Relaxed surfaces of BiSbSe3 (Pnma)

Miller indices refer to the conventional cell with roughly a = 12.4 Å, b = 4.1 Å, c = 11.6 Å. A slab's termination, or an adsorbate's site, needn't be the most stable one. Unless it was free, the lattice is the bulk crystal's, which may come from another functional.

A (100) slab (4 Bi, 4 Sb and 12 Se atoms), relaxed in r2SCAN+D4:
20
Lattice="4.0677 0 0 0 11.5974 0 0 0 25.4856" pbc="T T F"
Se 3.051 9.423 7.118
Se 1.017 6.345 8.041
Sb 1.017 11.042 7.97
Se 3.051 1.586 9.109
Bi 3.051 7.623 9.389
Bi 1.017 3.837 9.985
Se 1.017 10.108 10.359
Se 3.051 5.236 11.278
Sb 3.051 0.527 11.476
Se 1.017 2.26 12.297
Se 3.051 8.059 13.188
Sb 1.017 6.326 14.01
Se 1.017 11.035 14.207
Se 3.051 4.309 15.127
Bi 3.051 9.636 15.501
Bi 1.017 1.824 16.097
Se 1.017 7.385 16.376
Se 3.051 0.546 17.445
Sb 3.051 5.243 17.515
Se 1.017 3.624 18.368

A (301) slab (12 Bi, 12 Sb and 36 Se atoms), relaxed in r2SCAN+D4 with the first 28 atoms held:
60
Lattice="4.0677 0 0 0 36.8034 0 0 0 28.2694" pbc="T T F"
Bi 1.017 12.609 11.751
Sb 3.051 26.34 11.848
Se 1.017 24.461 11.995
Sb 3.051 8.928 12.189
Sb 1.017 20.051 12.299
Se 3.051 4.517 12.493
Sb 1.017 2.638 12.64
Bi 3.051 16.369 12.737
Se 3.051 0.361 13.038
Bi 1.017 34.675 13.015
Se 1.017 10.317 13.463
Se 3.051 13.391 13.477
Se 3.051 32.996 13.892
Se 3.051 21.598 14.016
Se 1.017 18.344 14.253
Se 1.017 6.947 14.378
Se 1.017 26.551 14.792
Se 3.051 29.626 14.806
Se 1.017 2.778 15.231
Bi 3.051 5.267 15.255
Bi 1.017 23.573 15.532
Sb 3.051 0.501 15.629
Se 1.017 35.425 15.776
Sb 3.051 19.892 15.97
Sb 1.017 31.015 16.08
Se 3.051 15.481 16.274
Sb 1.017 13.602 16.421
Bi 3.051 27.333 16.518
Se 3.051 7.224 7.375
Sb 1.017 8.685 8.538
Se 3.051 30.374 8.669
Sb 1.017 28.519 8.926
Se 1.017 3.402 8.984
Se 3.051 26.247 9.279
Bi 1.017 23.675 9.373
Bi 3.051 5.162 9.482
Se 3.051 21.912 9.742
Se 3.051 10.527 10.162
Se 1.017 32.947 10.538
Se 1.017 7.291 10.691
Se 1.017 15.552 11.006
Se 3.051 18.646 11.062
Bi 3.051 31.232 11.364
Se 1.017 28.643 11.496
Se 3.051 11.299 16.773
Bi 1.017 8.711 16.905
Se 1.017 21.296 17.208
Se 3.051 24.391 17.263
Se 3.051 32.652 17.579
Se 3.051 6.996 17.731
Se 1.017 29.415 18.107
Se 1.017 18.031 18.528
Bi 1.017 34.781 18.788
Bi 3.051 16.268 18.896
Se 1.017 13.696 18.991
Sb 3.051 11.424 19.344
Se 3.051 36.54 19.285
Se 1.017 9.569 19.6
Sb 3.051 31.257 19.731
Se 1.017 32.718 20.895

A (201) slab (8 Bi, 8 Sb and 24 Se atoms), relaxed in r2SCAN+D4:
40
Lattice="4.0677 0 0 0 26.1149 0 0 0 24.8806" pbc="T T F"
Se 3.051 25.487 7.551
Bi 1.017 11.929 7.986
Se 3.051 10.122 8.064
Se 3.051 14.49 8.324
Sb 1.017 16.769 8.368
Se 3.051 18.64 8.481
Se 1.017 3.71 8.577
Se 3.051 6.842 9.097
Sb 3.051 23.551 9.145
Bi 1.017 0.881 9.293
Bi 3.051 4.348 10.406
Sb 1.017 7.95 10.592
Se 1.017 12.229 10.684
Se 1.017 24.371 10.733
Se 1.017 20.815 10.781
Sb 3.051 14.16 10.885
Se 1.017 16.437 10.925
Se 3.051 1.347 11.177
Bi 3.051 19.018 11.284
Se 1.017 5.936 12.238
Se 3.051 9.152 12.642
Bi 1.017 22.185 13.596
Se 1.017 13.741 13.704
Sb 1.017 0.928 13.995
Se 3.051 24.766 13.956
Se 3.051 16.832 14.148
Se 3.051 20.388 14.099
Se 3.051 2.858 14.197
Sb 3.051 7.138 14.289
Bi 1.017 10.74 14.475
Bi 3.051 14.207 15.587
Sb 1.017 17.652 15.736
Se 1.017 8.246 15.784
Se 3.051 11.377 16.303
Se 1.017 22.563 16.399
Sb 3.051 24.434 16.513
Se 1.017 0.598 16.556
Se 1.017 4.966 16.816
Bi 3.051 3.159 16.894
Se 1.017 15.716 17.329
